Relaxed crystal structures

K2Ga2Pb (I4/mmm), relaxed in r2SCAN:
{"group": "I4/mmm", "cell": {"a": 6.074, "c": 17.992}, "sites": [["K", "4d", 0, 0.5, 0.25], ["K", "4e", 0, 0, 0.406], ["Ga", "8i", 0.2965, 0, 0], ["Pb", "4e", 0, 0, 0.1336]]}

Sr2Ga (I4/mmm), relaxed in r2SCAN:
{"group": "I4/mmm", "cell": {"a": 5.279, "c": 16.222}, "sites": [["Sr", "4c", 0, 0.5, 0], ["Sr", "4e", 0, 0, 0.3092], ["Ga", "4e", 0, 0, 0.1153]]}

Ti2NbGa (I4/mmm), relaxed in r2SCAN:
{"group": "I4/mmm", "cell": {"a": 3.935, "c": 8.541}, "sites": [["Ga", "2a", 0, 0, 0], ["Nb", "2b", 0, 0, 0.5], ["Ti", "4d", 0, 0.5, 0.25]]}

Ca2LaGa (I4/mmm), relaxed in r2SCAN:
{"group": "I4/mmm", "cell": {"a": 4.818, "c": 10.649}, "sites": [["Ga", "2a", 0, 0, 0], ["La", "2b", 0, 0, 0.5], ["Ca", "4d", 0, 0.5, 0.25]]}

Ti2Nb2Ga (I4/mmm), relaxed in r2SCAN:
{"group": "I4/mmm", "cell": {"a": 3.291, "c": 15.577}, "sites": [["Ga", "2a", 0, 0, 0], ["Ti", "4e", 0, 0, 0.403], ["Nb", "4e", 0, 0, 0.1996]]}

Ti2Nb2Ga (I4/mmm), relaxed in r2SCAN:
{"group": "I4/mmm", "cell": {"a": 3.429, "c": 14.545}, "sites": [["Ga", "2a", 0, 0, 0], ["Nb", "4e", 0, 0, 0.4071], ["Ti", "4e", 0, 0, 0.1975]]}

Ti4Nb3Ga2 (I4/mmm), relaxed in r2SCAN:
{"group": "I4/mmm", "cell": {"a": 3.293, "c": 27.79}, "sites": [["Nb", "2a", 0, 0, 0], ["Ti", "4e", 0, 0, 0.4448], ["Ga", "4e", 0, 0, 0.1095], ["Ti", "4e", 0, 0, 0.3356], ["Nb", "4e", 0, 0, 0.2216]]}

HfTi4Nb2Ga2 (I4/mmm), relaxed in r2SCAN:
{"group": "I4/mmm", "cell": {"a": 3.265, "c": 29.151}, "sites": [["Hf", "2a", 0, 0, 0], ["Ti", "4e", 0, 0, 0.4368], ["Ga", "4e", 0, 0, 0.1154], ["Ti", "4e", 0, 0, 0.3323], ["Nb", "4e", 0, 0, 0.2227]]}
